Relaxed point defects in K3Cs9W4Fe2O24 (P-3m1)

Each is one defect in a periodic cell, named by the atoms that it adds and removes. Nearby atoms may have rearranged, and its site needn't be the most stable one. Unless it was free, the lattice is the bulk crystal's, which may come from another functional.

One O vacancy (Cs27Fe6K9O71W12), relaxed in r2SCAN+U:
125
Lattice="-9.6574 -5.5757 0 9.6574 -5.5757 0 0 0 25.0298" pbc="T T T"
K -3.221 -5.575 -0.001
K 3.221 -5.575 0
K 0 -0.002 0
Cs -6.434 -3.72 1.382
Cs 0.002 -3.715 1.383
Cs 6.437 -3.72 1.383
O -1.441 -6.602 1.742
O 0.004 -9.105 1.752
O -4.99 -6.602 1.772
O 1.449 -6.602 1.752
O 4.997 -6.602 1.765
O -3.216 -3.529 1.772
O 3.222 -3.529 1.773
O -1.771 -1.026 1.773
O 1.778 -1.026 1.765
W 0.002 -7.435 2.386
W -3.217 -1.86 2.411
W 3.221 -1.859 2.411
O -6.44 -7.432 4.18
O -0.005 -7.431 4.155
O 6.435 -7.434 4.18
Cs -3.217 -5.577 4.217
Cs 3.226 -5.577 4.218
Cs 0.004 -0.006 4.218
O -6.438 -3.717 4.27
O -0.003 -3.709 4.27
O 6.43 -3.719 4.27
W -6.433 -3.72 6.041
W 0.001 -3.713 6.041
W 6.435 -3.72 6.041
O -1.773 -10.126 6.675
O -3.216 -7.627 6.681
O 3.22 -7.628 6.681
O -7.88 -4.551 6.681
O -4.988 -4.554 6.676
O -1.441 -4.552 6.681
O 1.445 -4.553 6.675
O 4.993 -4.554 6.684
O 0.002 -2.047 6.684
Cs 0.001 -7.435 7.019
Cs -3.218 -1.859 7.092
Cs 3.22 -1.859 7.092
K 0 -11.137 8.401
K -3.207 -5.583 8.401
K 3.206 -5.583 8.401
Cs -3.164 -9.26 9.896
Cs 3.161 -9.259 9.896
Cs -0.001 -3.782 9.896
O -5.119 -6.63 10.073
O 5.117 -6.63 10.077
O -3.256 -3.403 10.073
O 3.253 -3.402 10.074
O -1.865 -1.116 10.074
O 1.862 -1.116 10.077
O -0.002 -9.085 10.285
O -1.432 -6.607 10.289
O 1.429 -6.607 10.285
Fe -0.002 -7.433 10.421
Fe -3.22 -1.858 10.653
Fe 3.219 -1.858 10.653
O -6.436 -7.434 12.278
O -3.218 -1.861 12.278
Cs -3.432 -5.453 12.488
Cs 3.428 -5.451 12.489
Cs -0.004 -0.243 12.489
O -6.345 -3.771 12.774
O 6.349 -3.774 12.774
O 0.005 -3.611 12.774
Fe -3.217 -9.292 14.391
Fe 3.216 -9.291 14.391
Fe 0 -3.72 14.391
O -1.85 -10.048 14.926
O 1.848 -10.048 14.922
O -3.19 -7.728 14.921
O 3.187 -7.727 14.922
O -1.34 -4.525 14.921
O 1.339 -4.525 14.926
Cs -0.001 -7.434 14.968
O -5.13 -4.473 15.052
O 5.128 -4.473 15.051
O -0.001 -2.204 15.051
Cs -3.22 -1.859 15.165
Cs 3.219 -1.858 15.165
K 0 -11.147 16.659
K -3.216 -5.578 16.657
K 3.215 -5.578 16.659
Cs -3.218 -9.292 17.954
Cs 3.217 -9.292 17.954
Cs 0 -3.718 17.954
O -0.001 -9.102 18.329
O -1.445 -6.6 18.328
O 1.444 -6.6 18.329
O -7.88 -6.595 18.358
O -4.993 -6.605 18.354
O 4.99 -6.605 18.358
O 7.878 -6.595 18.355
O -3.214 -3.525 18.354
O 3.212 -3.525 18.355
W -0.001 -7.434 18.966
W -3.22 -1.859 18.997
W 3.219 -1.858 18.997
O -0.001 -7.434 20.736
Cs -0.002 -11.144 20.819
O -6.435 -7.434 20.767
Cs -3.216 -5.577 20.818
Cs 3.212 -5.578 20.819
O -3.218 -1.861 20.767
O -6.436 -3.719 20.852
O 0.003 -3.715 20.852
O 6.438 -3.721 20.852
W -6.437 -3.718 22.621
W -0.001 -3.714 22.621
W 6.435 -3.718 22.621
O -3.223 -7.624 23.257
O 3.219 -7.624 23.258
O -7.884 -4.551 23.258
O -4.993 -4.551 23.263
O 4.989 -4.552 23.26
O 7.879 -4.551 23.263
O -1.447 -4.548 23.257
O 1.443 -4.548 23.263
O -0.002 -2.045 23.26
Cs -0.002 -7.433 23.635
Cs -3.22 -1.858 23.658
Cs 3.218 -1.858 23.658
